Relaxed structures: Pm-3m TbHg(111) on R-3m Sr3P2O8(0001)

1 cell of TbHg(111) on 1 of Sr3P2O8(0001), with [1-10] along [1-210]; the film is strained by +2.6% and +2.6% in the plane and −1.4% along its normal. The learned potential PET-MAD placed the film on the substrate, for up to three pairs of terminations. DFT then relaxed up to 6 Å on each side of the interface, with the rest of the substrate held and the rest of the film rigid, and the same atoms of each slab alone.

The interface (6 Hg, 24 O, 6 P, 9 Sr and 6 Tb atoms), relaxed in r2SCAN+rVV10:
51
Lattice="5.3633 0 0 -2.6816 4.6447 0 0 0 44.8" pbc="T T F"
Sr -2.68 4.644 6.91
O 2.671 0.104 7.272
O 1.434 2.281 7.281
O 3.938 2.265 7.284
P 2.681 1.547 7.816
Sr 0.002 3.102 9.222
O 2.68 4.639 9.217
O 2.679 1.536 9.357
P 2.681 4.644 10.75
O 0.002 1.458 11.257
O -1.422 3.913 11.261
O 1.417 3.918 11.261
Sr 2.682 1.548 11.783
Sr 0 3.096 13.336
O 1.258 0.726 13.876
O 4.105 0.726 13.876
O 2.682 3.192 13.876
P 0 0 14.402
O 0 3.096 15.77
O 0 0 15.931
Sr 2.682 1.548 15.85
P 0 3.096 17.299
O -1.258 2.37 17.825
O 1.258 2.37 17.825
O 0 4.549 17.825
Sr 0 0 18.364
Sr 2.682 1.548 19.917
O 1.264 3.824 20.448
O 0.001 1.638 20.455
O -1.262 3.825 20.451
P 0.002 3.097 20.967
O 2.686 1.554 22.414
Sr 2.68 4.637 22.44
O 0.005 3.102 22.496
P 2.684 1.546 23.95
O 1.414 0.812 24.46
O 3.954 0.812 24.46
O 2.684 3.012 24.467
Sr 0.001 3.093 24.883
Tb 2.682 4.639 26.549
Hg 2.677 1.545 27.554
Tb 0.008 3.085 28.701
Hg -2.673 4.634 29.76
Tb 2.688 1.538 30.786
Hg -0.013 3.098 31.824
Tb 5.35 0.002 32.876
Hg 2.663 1.555 33.881
Tb -0.017 3.094 34.929
Hg 5.349 0.006 36.115
Tb 2.672 1.548 36.964
Hg -0.013 3.105 37.877

The strained slab of Pm-3m TbHg(111) alone (6 Hg and 6 Tb atoms), relaxed in r2SCAN+rVV10:
12
Lattice="5.3633 0 0 -2.6816 4.6447 0 0 0 25.6" pbc="T T F"
Tb -2.678 4.641 7.346
Hg 2.677 1.551 7.994
Tb 0.012 3.085 9.209
Hg -2.677 4.641 10.297
Tb 2.697 1.535 11.237
Hg 0.002 3.093 12.31
Tb -2.679 4.642 13.361
Hg 2.679 1.55 14.366
Tb -0.001 3.089 15.414
Hg 0.001 0.001 16.6
Tb 2.688 1.543 17.449
Hg 0.002 3.1 18.363

The interface (6 Hg, 24 O, 6 P, 9 Sr and 6 Tb atoms), relaxed in r2SCAN+rVV10:
51
Lattice="5.3633 0 0 -2.6816 4.6447 0 0 0 44.8" pbc="T T F"
Sr -2.68 4.644 6.92
O 2.671 0.104 7.282
O 1.434 2.281 7.291
O 3.938 2.265 7.294
P 2.681 1.547 7.826
Sr 0.002 3.102 9.232
O 2.68 4.639 9.227
O 2.679 1.536 9.368
P 2.681 4.644 10.76
O 0.002 1.458 11.267
O -1.422 3.913 11.271
O 1.417 3.918 11.271
Sr 2.682 1.548 11.794
Sr 0 3.096 13.347
O 1.258 0.726 13.886
O 4.105 0.726 13.886
O 2.682 3.192 13.886
P 0 0 14.412
O 0 3.096 15.78
O 0 0 15.941
Sr 2.682 1.548 15.86
P 0 3.096 17.309
O -1.258 2.37 17.835
O 1.258 2.37 17.835
O 0 4.549 17.835
Sr 0 0 18.375
Sr 2.682 1.548 19.927
O 0.006 1.649 20.411
O -1.249 3.828 20.402
O 1.275 3.831 20.521
P -0.009 3.093 20.967
Sr 0.144 0.072 22.438
O 2.369 1.38 22.467
O -0.122 3.04 22.488
P 2.758 1.592 23.939
O 4.09 0.904 24.26
O 2.831 3.086 24.276
O 1.699 0.975 24.918
Sr -0.02 3.08 24.906
Hg 2.271 4.403 26.901
Tb 2.243 1.29 27.39
Hg -0.468 2.824 28.452
Tb 2.275 4.406 29.709
Hg 2.263 1.321 30.596
Tb -0.4 2.85 31.682
Hg 2.282 4.399 32.734
Tb 2.282 1.296 33.791
Hg -0.406 2.849 34.82
Tb 2.279 4.387 35.927
Hg 2.279 1.3 37.191
Tb -0.404 2.843 37.803

The strained slab of Pm-3m TbHg(111) alone (6 Hg and 6 Tb atoms), relaxed in r2SCAN+rVV10:
12
Lattice="5.3633 0 0 -2.6816 4.6447 0 0 0 25.6" pbc="T T F"
Hg 2.257 4.42 7.307
Tb 2.268 1.316 8.154
Hg -0.423 2.87 9.023
Tb 2.27 4.41 10.212
Hg 2.252 1.327 11.229
Tb -0.412 2.865 12.244
Hg 2.269 4.413 13.296
Tb 2.269 1.311 14.353
Hg -0.418 2.864 15.382
Tb 2.266 4.402 16.489
Hg 2.266 1.315 17.753
Tb -0.417 2.858 18.365
